Relaxed structures from a DFT study of one Xe atom in hydrogenated amorphous silicon carbonitride (SiCN:H) with 39% H (modelled as Si36N22C28H54)

They can include metastable forms, forms that only their symmetry keeps from distorting, and reference structures, such as a clean host or a free molecule. Many lattices were held, and may come from another functional. Learned potentials proposed many of the starting structures, and made any amorphous part.

A cell of the film with one added Xe (28 C, 54 H, 22 N, 36 Si and 1 Xe atoms), relaxed in r2SCAN+rVV10:
141
Lattice="11.5693 0.2679 -0.4327 0.2692 11.4984 0.0281 -0.4302 0.0328 11.6362" pbc="T T T"
C 7.86 11.091 0.103
Si 8.806 1.005 0.311
H 8.284 3.416 0.311
C 5.347 6.917 0.321
N 4.952 3.013 0.387
H 0.406 5.401 0.461
H 0.392 3.494 0.566
H 11.399 8.49 0.711
H 3.549 9.769 0.699
C 0.177 2.449 0.777
Si 3.404 3.704 0.941
C 8.006 2.605 1.001
H 11.011 2.738 1.146
Si 3.653 6.817 1.079
H 6.126 6.82 1.084
C 0.715 8.87 1.121
H 4.77 10.844 1.065
C 5.039 0.277 1.23
Si 1.755 1.535 1.185
Si 0.338 10.7 1.189
C 10.158 0.316 1.55
Si 6.266 3.099 1.555
Si 6.964 11.037 1.805
N 1.775 11.445 1.838
H 10.695 1.214 1.886
H 8.561 2.837 1.929
H 6.424 4.531 1.934
C 3.347 5.22 1.959
C 2.896 2.427 2.266
H 4.043 8.938 2.307
H 11.55 6.873 2.398
C 3.446 8.037 2.494
Si 4.299 1.262 2.6
H 4.264 5.072 2.557
Si 1.634 8.453 2.705
N 6.257 9.788 2.84
N 7.775 0.365 2.957
N 5.708 2.224 2.973
H 6.845 8.997 3.103
Si 9.674 11.272 3.221
H 9.633 9.784 3.291
Si 2.101 5.482 3.423
C 0.892 6.893 3.367
Si 2.102 11.332 3.518
H 5.61 6.754 3.658
N 1.438 9.779 3.816
Si 2.075 2.656 3.902
N 1.126 4.106 3.896
C 3.905 11.583 3.934
Si 6.861 1.427 3.988
Si 4.277 7.319 4.039
N 1.026 1.262 4.134
Si 5.325 10.373 4.24
H 7.283 3.595 4.287
H 0.606 7.019 4.421
N 7.716 2.745 4.648
N 3.319 5.912 4.648
H 10.755 5.716 4.67
H 1.15 9.497 4.741
N 10.522 11.727 4.791
Si 11.362 1.58 4.896
N 10.486 3.083 4.904
H 5.432 4.411 4.961
C 5.896 0.368 5.16
Si -0.032 4.21 5.231
C 4.73 8.796 5.171
H 9.52 8.648 5.26
C 3.217 2.769 5.437
H 8.543 5.567 5.408
Si 4.151 1.059 5.463
Si 4.051 4.529 5.496
Si 8.944 3.137 5.776
H 3.853 9.094 5.765
H 5.496 8.457 5.887
H 8.328 9.767 5.944
H 6.501 0.208 6.061
C 9.32 9.325 6.097
H 1.518 10.139 6.23
Si 10.645 10.633 6.232
C 8.62 4.903 6.277
H 0.782 8.518 6.322
N 0.928 4.202 6.673
N 0.726 1.445 6.797
H 7.662 4.949 6.811
H 1.477 5.053 6.806
C 0.782 9.524 6.766
Si 1.896 2.773 6.869
H 9.394 5.303 6.941
N 3.806 0.288 6.957
H 9.287 8.723 7.012
H 4.501 10.86 7.019
N 8.544 2.162 7.213
N 4.067 4.939 7.174
H 7.619 2.57 7.417
H 4.178 5.915 7.431
C 10.619 11.513 7.916
H 5.503 2.925 8.029
H 7.146 11.054 7.965
H 2.876 8.649 8.314
Si 0.32 0.846 8.353
Si 8.803 0.943 8.423
Si 4.302 3.743 8.399
Si 1.657 9.51 8.413
Si 3.286 0.783 8.504
C 2.805 2.619 8.485
H 0.966 6.082 8.672
N 7.745 11.35 8.73
C 2.041 11.27 8.897
H -0.192 4.791 9.05
H 11.023 6.759 9.036
H 9.274 8.637 9.168
H 5.567 1.115 9.329
C 0.238 5.73 9.411
Si 10.898 10.367 9.442
N 0.177 2.174 9.532
H 4.593 4.438 9.668
N 0.609 8.896 9.683
C 4.66 0.703 9.778
H 6.648 9.286 9.838
Xe 8.004 5.748 10.026
C 9.396 9.381 9.97
H 5.155 11.142 10.004
Si 1.775 2.696 10.056
H 8.501 2.656 10.102
Si 7.763 10.242 10.105
C 8.987 1.672 10.187
Si 10.788 1.842 10.448
H 3.566 9.46 10.646
Si 1.899 11.269 10.727
H 9.653 8.81 10.868
N 1.995 4.074 11.119
Si 1.054 5.538 11.059
C 0.038 11.298 11.094
H 5.047 6.141 11.23
Si 1.356 8.524 11.244
C 2.303 1.38 11.261
C 2.747 9.73 11.322
H 6.605 11.683 11.27
Si 4.14 1.397 11.44
H 5.07 7.902 11.437
N 1.99 6.934 11.453

A cell of the film with one added Xe (28 C, 54 H, 22 N, 36 Si and 1 Xe atoms), relaxed in r2SCAN+rVV10:
141
Lattice="11.5693 0.2679 -0.4327 0.2692 11.4984 0.0281 -0.4302 0.0328 11.6362" pbc="T T T"
C 7.863 11.108 0.101
Si 8.806 1.024 0.303
H 8.258 3.439 0.269
C 5.332 6.914 0.274
N 4.946 3.009 0.377
H 0.39 3.49 0.557
H 0.444 5.381 0.554
H 11.407 8.488 0.728
H 3.547 9.767 0.69
C 0.174 2.446 0.769
Si 3.402 3.703 0.933
C 8.002 2.634 0.978
H 6.108 6.856 1.041
H 11.007 2.74 1.138
Si 3.652 6.813 1.058
C 0.719 8.873 1.124
H 4.772 10.844 1.073
C 5.039 0.28 1.229
Si 1.754 1.536 1.182
Si 0.337 10.702 1.187
C 10.158 0.328 1.544
Si 6.258 3.108 1.542
Si 6.97 11.055 1.803
N 1.774 11.447 1.837
H 10.702 1.221 1.883
H 8.568 2.887 1.894
H 6.391 4.541 1.917
C 3.355 5.22 1.95
Xe 8.785 6.67 2.16
C 2.894 2.431 2.262
H 4.077 8.932 2.284
H 11.611 6.874 2.369
H 4.279 5.076 2.538
C 3.471 8.039 2.476
Si 4.301 1.27 2.596
Si 1.66 8.46 2.699
N 6.274 9.803 2.84
N 7.778 0.393 2.951
N 5.707 2.238 2.966
H 6.873 9.022 3.111
Si 9.673 11.29 3.217
H 9.623 9.803 3.29
Si 2.125 5.486 3.426
C 0.93 6.9 3.364
Si 2.109 11.339 3.515
H 5.636 6.76 3.643
N 1.46 9.781 3.817
Si 2.08 2.663 3.902
N 1.138 4.118 3.905
C 3.912 11.592 3.93
Si 6.864 1.453 3.986
Si 4.303 7.322 4.024
N 1.031 1.268 4.131
Si 5.336 10.386 4.237
H 7.307 3.63 4.266
H 0.611 7.024 4.408
N 7.718 2.777 4.644
N 3.349 5.914 4.641
H 10.773 5.731 4.691
H 1.2 9.487 4.746
N 10.526 11.736 4.785
Si 11.366 1.588 4.893
N 10.493 3.093 4.905
H 5.452 4.407 4.988
C 5.904 0.387 5.159
Si -0.02 4.221 5.243
H 9.527 8.647 5.248
C 4.748 8.801 5.16
C 3.222 2.775 5.437
Si 4.155 1.066 5.462
Si 4.064 4.533 5.502
H 8.585 5.603 5.538
Si 8.95 3.139 5.78
H 3.87 9.089 5.757
H 5.517 8.462 5.873
H 8.328 9.774 5.903
H 6.507 0.227 6.06
C 9.316 9.332 6.077
H 1.514 10.145 6.23
Si 10.643 10.636 6.223
H 0.777 8.521 6.309
C 8.663 4.886 6.364
N 0.935 4.206 6.689
N 0.727 1.446 6.794
H 1.488 5.054 6.83
C 0.777 9.524 6.76
N 3.803 0.284 6.949
Si 1.9 2.773 6.87
H 7.721 4.92 6.924
H 9.463 5.225 7.032
H 9.266 8.738 6.996
H 4.495 10.854 7.006
N 8.523 2.113 7.173
N 4.058 4.937 7.181
H 7.568 2.468 7.325
H 4.177 5.91 7.446
C 10.619 11.507 7.912
H 5.489 2.895 7.966
H 7.17 11.016 7.957
Si 0.32 0.841 8.348
H 2.869 8.641 8.307
Si 8.8 0.933 8.414
Si 4.311 3.722 8.385
Si 1.651 9.503 8.409
Si 3.285 0.774 8.499
C 2.808 2.61 8.484
H 11.281 5.009 8.725
H 0.75 6.108 8.712
N 7.744 11.341 8.731
C 2.039 11.263 8.892
H 10.848 6.674 9.197
H 9.264 8.616 9.191
H 5.564 1.106 9.325
Si 10.893 10.359 9.438
N 0.176 2.17 9.525
C 0.107 5.703 9.499
H 4.646 4.389 9.658
N 0.602 8.888 9.677
C 4.658 0.695 9.775
H 6.645 9.289 9.857
C 9.392 9.372 9.981
H 5.155 11.134 10.002
Si 1.774 2.693 10.051
H 8.508 2.669 10.081
Si 7.764 10.243 10.113
C 8.985 1.681 10.173
Si 10.787 1.838 10.439
H 3.56 9.459 10.636
Si 1.895 11.265 10.722
H 9.654 8.817 10.888
N 1.99 4.073 11.113
Si 1.031 5.528 11.094
C 0.033 11.293 11.089
H 6.338 0.195 11.237
H 5.053 6.122 11.204
Si 1.349 8.521 11.239
C 2.299 1.376 11.257
C 2.742 9.725 11.314
Si 4.135 1.392 11.434
N 1.975 6.929 11.446
H 5.034 7.89 11.37

A cell of the film with one added Xe (28 C, 54 H, 22 N, 36 Si and 1 Xe atoms), relaxed in r2SCAN+rVV10:
141
Lattice="11.5693 0.2679 -0.4327 0.2692 11.4984 0.0281 -0.4302 0.0328 11.6362" pbc="T T T"
C 7.867 11.104 0.087
Si 8.81 1.02 0.289
H 8.26 3.434 0.253
C 5.335 6.914 0.26
N 4.949 3.006 0.364
H 0.388 3.486 0.548
H 0.489 5.371 0.623
H 11.412 8.483 0.718
H 3.551 9.761 0.675
C 0.176 2.441 0.757
Si 3.406 3.7 0.921
C 8.005 2.63 0.963
Si 3.655 6.812 1.042
H 6.107 6.865 1.031
H 11.01 2.732 1.126
C 0.725 8.868 1.112
H 4.775 10.841 1.06
C 5.043 0.277 1.216
Si 1.758 1.533 1.169
Si 0.341 10.697 1.175
C 10.162 0.323 1.53
Si 6.262 3.105 1.529
Si 6.974 11.052 1.789
N 1.777 11.445 1.824
H 10.705 1.216 1.869
H 8.573 2.885 1.877
H 6.397 4.538 1.905
C 3.359 5.22 1.935
Xe 8.862 6.613 1.868
C 2.898 2.429 2.249
H 4.085 8.93 2.268
H 11.604 6.884 2.407
H 4.285 5.077 2.522
C 3.478 8.037 2.462
Si 4.305 1.268 2.583
Si 1.667 8.46 2.688
N 6.279 9.8 2.827
N 7.782 0.391 2.937
N 5.712 2.235 2.953
H 6.878 9.018 3.096
Si 9.677 11.287 3.204
H 9.626 9.799 3.276
Si 2.132 5.485 3.414
C 0.942 6.905 3.372
Si 2.113 11.339 3.502
H 5.647 6.76 3.627
N 1.465 9.782 3.803
Si 2.084 2.662 3.889
N 1.143 4.118 3.893
C 3.917 11.59 3.918
Si 6.868 1.45 3.972
Si 4.312 7.319 4.009
N 1.035 1.268 4.119
H 7.321 3.627 4.24
Si 5.341 10.384 4.223
H 0.66 7.037 4.426
N 7.723 2.774 4.629
N 3.361 5.91 4.627
H 10.773 5.731 4.671
H 1.198 9.488 4.73
N 10.531 11.735 4.771
Si 11.369 1.588 4.88
N 10.497 3.095 4.894
H 5.462 4.398 4.975
C 5.908 0.386 5.146
C 4.754 8.798 5.146
Si -0.017 4.223 5.229
H 9.535 8.647 5.231
Si 4.158 1.064 5.449
C 3.226 2.773 5.425
Si 4.074 4.529 5.488
H 8.572 5.6 5.511
H 3.874 9.085 5.741
Si 8.953 3.14 5.766
H 5.521 8.461 5.861
H 8.334 9.765 5.899
H 6.512 0.225 6.047
C 9.326 9.326 6.064
H 1.522 10.144 6.216
Si 10.649 10.635 6.209
C 8.657 4.889 6.341
H 0.783 8.521 6.295
N 0.939 4.212 6.677
C 0.784 9.524 6.745
N 0.73 1.448 6.782
H 1.502 5.056 6.805
N 3.806 0.283 6.936
Si 1.903 2.776 6.859
H 7.715 4.921 6.903
H 9.456 5.24 7.005
H 9.285 8.727 6.981
H 4.496 10.852 6.993
N 8.525 2.112 7.158
N 4.069 4.934 7.167
H 7.566 2.458 7.304
H 4.184 5.907 7.432
H 7.174 11.014 7.943
C 10.623 11.505 7.898
H 5.494 2.891 7.959
Si 0.325 0.839 8.335
H 2.875 8.641 8.293
Si 8.804 0.932 8.4
Si 4.316 3.721 8.373
Si 1.657 9.501 8.394
Si 3.289 0.773 8.486
C 2.811 2.61 8.472
H 0.624 6.002 8.721
N 7.749 11.339 8.717
H 11.125 4.986 8.876
C 2.043 11.261 8.879
H 9.267 8.614 9.175
H 5.568 1.103 9.312
H 10.804 6.694 9.286
Si 10.897 10.356 9.423
N 0.181 2.165 9.514
H 4.649 4.39 9.646
C 0.018 5.676 9.571
N 0.606 8.884 9.661
C 4.661 0.692 9.761
H 6.649 9.286 9.842
Si 1.777 2.691 10.04
C 9.396 9.37 9.965
H 5.157 11.132 9.989
H 8.514 2.667 10.068
Si 7.768 10.24 10.099
C 8.989 1.677 10.159
Si 10.791 1.833 10.427
H 3.563 9.455 10.62
Si 1.899 11.262 10.709
H 9.658 8.814 10.871
N 1.99 4.07 11.104
Si 1.024 5.519 11.117
C 0.037 11.287 11.076
H 6.341 0.192 11.223
C 2.303 1.373 11.244
H 5.062 6.117 11.197
Si 1.352 8.516 11.223
H 5.036 7.886 11.349
C 2.745 9.721 11.299
Si 4.139 1.389 11.421
N 1.977 6.925 11.429

A cell of the film with one added Xe (28 C, 54 H, 22 N, 36 Si and 1 Xe atoms), relaxed in r2SCAN+rVV10:
141
Lattice="11.5693 0.2679 -0.4327 0.2692 11.4984 0.0281 -0.4302 0.0328 11.6362" pbc="T T T"
C 7.855 11.097 0.071
Si 8.8 1.011 0.278
H 8.278 3.422 0.274
C 5.341 6.924 0.292
N 4.946 3.022 0.356
H 0.404 5.408 0.44
H 0.384 3.501 0.533
C 0.17 2.456 0.744
H 11.395 8.497 0.68
H 3.544 9.777 0.669
Si 3.398 3.712 0.91
C 8.001 2.612 0.966
Si 3.647 6.824 1.049
H 4.765 10.852 1.034
H 11.004 2.744 1.114
H 6.121 6.856 1.057
C 0.711 8.877 1.09
C 5.035 0.285 1.199
Si 1.75 1.543 1.153
Si 0.334 10.707 1.157
C 10.153 0.323 1.517
Si 6.262 3.107 1.521
Si 6.959 11.046 1.773
N 1.77 11.453 1.806
H 10.69 1.221 1.853
H 8.556 2.845 1.893
H 6.422 4.54 1.899
C 3.341 5.228 1.929
C 2.89 2.435 2.234
H 4.038 8.945 2.276
H 11.544 6.882 2.371
H 4.259 5.079 2.527
C 3.441 8.045 2.464
Si 4.294 1.271 2.568
Si 1.628 8.46 2.674
N 6.252 9.797 2.808
N 7.77 0.374 2.926
N 5.703 2.233 2.941
H 6.84 9.005 3.072
Si 9.669 11.28 3.189
C 0.886 6.901 3.338
H 9.627 9.792 3.258
Si 2.096 5.49 3.393
Si 2.097 11.341 3.486
H 5.604 6.763 3.627
N 1.433 9.788 3.785
Si 2.07 2.665 3.871
N 1.121 4.114 3.865
C 3.9 11.591 3.902
Si 6.856 1.437 3.956
Si 4.272 7.328 4.009
N 1.022 1.27 4.103
H 7.288 3.606 4.247
Si 5.32 10.382 4.209
H 0.603 7.029 4.393
N 7.711 2.755 4.616
H 10.749 5.722 4.639
N 3.313 5.92 4.618
H 1.142 9.507 4.709
N 10.52 11.733 4.758
Si 11.358 1.587 4.865
N 10.481 3.088 4.873
H 5.427 4.42 4.931
C 5.892 0.378 5.129
C 4.725 8.805 5.14
Si -0.038 4.217 5.2
H 9.53 8.654 5.218
Si 4.146 1.067 5.432
C 3.212 2.778 5.406
H 8.547 5.577 5.398
Si 4.046 4.538 5.466
Si 8.94 3.14 5.745
H 3.848 9.104 5.734
H 5.491 8.467 5.856
H 8.332 9.756 5.917
H 6.497 0.218 6.029
C 9.328 9.322 6.061
H 1.521 10.148 6.199
Si 10.645 10.638 6.199
C 8.622 4.903 6.259
H 0.785 8.526 6.288
N 0.923 4.209 6.643
C 0.784 9.532 6.734
N 0.722 1.451 6.766
Si 1.891 2.781 6.838
H 7.666 4.947 6.794
H 1.472 5.061 6.774
N 3.802 0.296 6.925
H 9.399 5.294 6.927
H 9.306 8.713 6.971
H 4.5 10.87 6.989
N 4.061 4.947 7.144
N 8.533 2.152 7.171
H 7.598 2.543 7.359
H 4.177 5.923 7.401
H 7.151 11.044 7.93
C 10.617 11.516 7.884
H 5.5 2.936 8.007
Si 0.317 0.852 8.322
H 2.876 8.657 8.284
Si 8.798 0.943 8.389
Si 4.297 3.753 8.371
Si 1.657 9.517 8.382
Si 3.283 0.791 8.473
C 2.801 2.627 8.454
H 0.945 6.074 8.64
N 7.741 11.351 8.699
C 2.038 11.277 8.866
H -0.221 4.797 9.04
H 11.013 6.77 9.015
H 9.27 8.643 9.133
H 5.564 1.121 9.299
C 0.221 5.735 9.389
Si 10.896 10.372 9.41
N 0.172 2.179 9.5
H 4.582 4.451 9.64
C 4.656 0.711 9.747
N 0.607 8.902 9.651
H 6.646 9.288 9.81
C 9.393 9.384 9.938
Si 1.769 2.703 10.025
Xe 7.95 5.758 9.975
H 5.15 11.149 9.973
H 8.495 2.659 10.065
Si 7.76 10.245 10.075
C 8.981 1.675 10.153
Si 10.782 1.847 10.415
H 3.563 9.468 10.616
Si 1.895 11.276 10.697
H 9.653 8.809 10.833
Si 1.047 5.545 11.032
N 1.988 4.081 11.089
C 0.033 11.303 11.062
C 2.298 1.387 11.23
H 5.049 6.129 11.224
Si 1.353 8.53 11.212
H 6.6 11.686 11.237
C 2.743 9.737 11.291
Si 4.135 1.405 11.408
N 1.986 6.941 11.422
H 5.053 7.895 11.381

A cell of the film with one added Xe (28 C, 54 H, 22 N, 36 Si and 1 Xe atoms), relaxed in r2SCAN+rVV10:
141
Lattice="11.5693 0.2679 -0.4327 0.2692 11.4984 0.0281 -0.4302 0.0328 11.6362" pbc="T T T"
C 7.852 11.108 0.127
Si 8.795 1.024 0.331
H 8.247 3.438 0.299
C 5.317 6.91 0.297
N 4.936 3.008 0.406
H 0.38 3.489 0.589
H 0.422 5.38 0.567
H 3.537 9.764 0.718
C 0.165 2.445 0.8
H 11.397 8.486 0.758
C 7.991 2.633 1.008
Si 3.391 3.702 0.962
Si 3.639 6.811 1.085
H 6.093 6.869 1.065
H 4.76 10.842 1.1
Si 1.744 1.534 1.211
H 10.998 2.738 1.169
C 0.709 8.872 1.154
Si 0.326 10.701 1.216
C 5.028 0.278 1.257
C 10.147 0.327 1.572
Si 6.247 3.107 1.573
Si 6.959 11.051 1.829
H 10.691 1.22 1.911
H 8.557 2.886 1.923
N 1.763 11.445 1.866
H 6.382 4.539 1.95
C 3.345 5.219 1.978
Xe 8.826 6.655 2.007
C 2.884 2.429 2.291
H 4.07 8.929 2.311
H 11.599 6.875 2.419
C 3.463 8.037 2.504
Si 4.29 1.267 2.624
H 4.27 5.076 2.564
Si 1.652 8.46 2.729
N 6.263 9.799 2.866
N 7.768 0.388 2.977
N 5.697 2.234 2.995
H 6.864 9.018 3.136
Si 9.663 11.288 3.245
H 9.614 9.801 3.319
C 0.925 6.901 3.402
Si 2.118 5.485 3.456
Si 2.099 11.338 3.545
H 5.632 6.758 3.67
N 1.451 9.78 3.846
Si 2.07 2.662 3.93
N 1.129 4.118 3.933
Si 6.853 1.447 4.011
C 3.902 11.589 3.959
Si 4.297 7.319 4.051
N 1.02 1.268 4.161
H 7.286 3.621 4.298
Si 5.326 10.383 4.264
H 0.621 7.029 4.45
N 7.71 2.769 4.665
H 10.762 5.733 4.716
N 3.345 5.911 4.67
H 1.199 9.483 4.776
N 10.515 11.738 4.813
Si 11.354 1.59 4.922
N 10.483 3.097 4.935
H 5.447 4.403 5.01
C 5.894 0.383 5.186
C 4.741 8.797 5.187
Si -0.03 4.223 5.27
H 9.52 8.64 5.285
Si 4.146 1.063 5.49
C 3.214 2.773 5.465
Si 4.061 4.529 5.528
H 8.517 5.585 5.485
Si 8.936 3.146 5.802
H 3.864 9.084 5.787
H 5.512 8.459 5.899
H 8.316 9.774 5.919
H 6.499 0.222 6.086
C 9.303 9.332 6.106
C 8.612 4.904 6.339
H 0.762 8.517 6.343
H 1.502 10.141 6.258
Si 10.631 10.638 6.251
N 0.927 4.208 6.716
N 0.717 1.448 6.822
C 0.764 9.522 6.79
Si 1.891 2.774 6.898
H 7.662 4.933 6.89
H 1.479 5.056 6.858
N 3.795 0.283 6.978
H 9.393 5.3 6.998
H 9.244 8.748 7.03
H 4.491 10.855 7.037
N 8.518 2.132 7.208
N 4.064 4.932 7.208
H 7.564 2.49 7.365
H 4.188 5.904 7.474
C 10.607 11.51 7.94
H 5.48 2.881 7.993
H 7.159 11.028 7.983
H 2.857 8.641 8.335
Si 0.311 0.842 8.376
Si 8.791 0.943 8.442
Si 4.307 3.715 8.411
Si 1.64 9.503 8.437
Si 3.275 0.773 8.527
C 2.798 2.611 8.512
H 11.28 5.013 8.736
H 0.764 6.103 8.732
N 7.735 11.35 8.756
C 2.028 11.263 8.92
H 10.855 6.683 9.201
H 9.254 8.615 9.22
H 5.554 1.104 9.353
C 0.11 5.704 9.513
Si 10.881 10.361 9.466
N 0.169 2.168 9.556
H 4.648 4.38 9.684
N 0.59 8.889 9.706
C 4.647 0.694 9.803
H 6.633 9.295 9.876
C 9.38 9.376 10.007
H 5.144 11.133 10.032
Si 1.765 2.692 10.081
H 8.503 2.674 10.114
Si 7.752 10.247 10.136
C 8.976 1.684 10.203
Si 10.778 1.838 10.47
H 3.548 9.457 10.662
Si 1.884 11.265 10.751
H 9.639 8.825 10.917
N 1.979 4.072 11.142
Si 1.019 5.526 11.116
C 0.023 11.292 11.118
H 5.043 6.107 11.241
H 6.327 0.197 11.264
C 2.289 1.375 11.286
Si 1.336 8.52 11.267
C 2.73 9.724 11.342
H 5.014 7.877 11.377
Si 4.125 1.391 11.463
N 1.96 6.928 11.476

A cell of the film with one added Xe (28 C, 54 H, 22 N, 36 Si and 1 Xe atoms), relaxed in r2SCAN+rVV10:
141
Lattice="11.2505 -0.0813 -0.3651 -0.0861 11.3931 0.3412 -0.3669 0.3356 11.7494" pbc="T T T"
Si 7.032 0.372 -0.089
H 9.136 2.81 0.061
C 9.384 3.88 0.075
Si 10.949 8.021 0.125
H 3.575 0.764 0.205
H 6.015 1.393 0.285
H 0.143 5.863 0.301
Si 3.995 6.306 0.334
Si 2.51 8.664 0.35
Si 5.414 8.981 0.368
H 9.24 9.58 0.44
N 9.451 8.621 0.689
Si 8.133 7.493 0.928
N 0.978 9.254 0.865
N 2.603 7.084 1.027
H 9.487 4.196 1.114
N -0.033 6.463 1.108
Xe 1.357 2.722 1.218
N 3.903 9.406 1.163
H 6.013 5.156 1.284
C 6.594 8.332 1.645
C 5.155 5.687 1.714
H 8.834 11.145 1.711
C 7.754 11.288 1.842
H 9.64 6.198 2.039
Si 1.336 6.684 2.141
H 7.741 0.76 2.171
H 4.568 4.943 2.272
N 8.71 6.552 2.281
Si 0.916 9.543 2.557
H 9.313 9.331 2.794
Si 7.091 9.783 2.763
H -0.064 10.624 2.783
Si 5.726 7.084 2.85
Si 3.933 9.304 2.938
H 10.979 4.588 3.01
N 0.529 7.952 3.115
H 2.045 1.056 3.295
N 2.123 5.679 3.269
H 4.15 2.956 3.372
N 2.394 9.914 3.392
H 5.271 11.349 3.376
H 9.686 1.028 3.546
H 9.371 4.177 3.588
N 4.205 7.661 3.594
C 5.425 10.275 3.564
H 1.772 4.804 3.654
C 8.626 9.204 3.65
C 10.435 4.179 3.862
Si 8.576 7.338 3.854
H 10.739 3.137 3.987
N 6.895 6.969 4.156
C 1.871 0.875 4.356
H 5.297 2.028 4.37
C 4.434 2.708 4.404
Si 3.057 6.604 4.434
C 9.352 0.625 4.508
H 8.295 0.889 4.64
H 0.864 1.249 4.574
H 6.063 4.882 4.568
H 5.455 10.149 4.656
Si 0.312 7.973 4.828
Si 9.523 10.163 4.946
Si 1.799 10.473 4.941
H 6.511 6.93 5.096
C 10.015 6.96 5.117
H 9.911 1.136 5.303
Si 2.992 1.963 5.301
Si 4.973 4.254 5.327
C 0.084 9.804 5.327
Si 10.519 5.181 5.434
N 1.903 7.483 5.399
N 1.914 3.275 5.532
N 3.651 5.403 5.559
H 0.991 2.932 5.788
H 8.285 4.512 6.134
Si 2.32 4.628 6.482
C 9.283 4.46 6.594
H 7.905 9.265 6.564
C 8.987 9.479 6.612
C 2.432 9.986 6.622
N 0.757 5.267 6.715
H 5.027 10.71 6.714
H 6.416 2.951 6.761
H 9.51 3.399 6.782
Si 9.889 7.828 6.844
N 3.552 1.357 6.863
C 5.59 3.647 6.993
H 6.787 6.031 7.049
Si 2.113 8.094 6.995
Si 0.626 9.996 7.148
Si 3.73 11.001 7.401
H 0.682 5.958 7.467
H 8.92 0.57 7.567
H 4.256 7.479 7.633
Si 4.229 2.685 7.845
C 0.422 8.231 7.809
H 6.39 8.379 7.943
C 3.033 4.145 8.134
Si 6.353 5.002 8.05
Si 9.309 10.56 8.095
N 9.021 7.022 8.156
C 3.317 7.435 8.205
Si 9.245 5.278 8.261
H 6.411 11.175 8.444
H 2.152 3.8 8.703
C -0.07 10.683 8.743
N 6.049 8.589 8.881
H 6.058 1.774 9.021
H 10.529 4.988 8.977
N 3.822 10.452 9.044
H 7.976 3.429 9.106
C 7.806 4.516 9.119
Si 3.603 5.703 9.058
N 5.337 5.834 9.178
H 0.255 11.639 9.166
C 5.001 1.859 9.303
Si 0.446 8.969 9.525
C 8.432 9.788 9.545
Si 6.622 10.137 9.483
Si 3.501 8.758 9.556
Si 8.858 7.933 9.673
Si 5.925 7.264 10.007
H 4.967 2.553 10.153
N 10.527 8.138 10.186
Si 4.26 11.614 10.268
H 2.503 1.69 10.441
N 1.97 8.951 10.369
H 8.947 10.271 10.382
H 7.652 1.368 10.754
C 2.995 5.417 10.812
Si 7.671 5.09 10.89
H 1.897 5.408 10.853
C 7.622 7.003 10.89
C 2.894 0.797 10.951
H 3.321 4.385 11.012
C 4.517 7.953 10.989
C 5.732 10.718 11.07
H 9.98 4.324 11.322
H 1.976 11.492 11.396
H 6.398 4.603 11.484
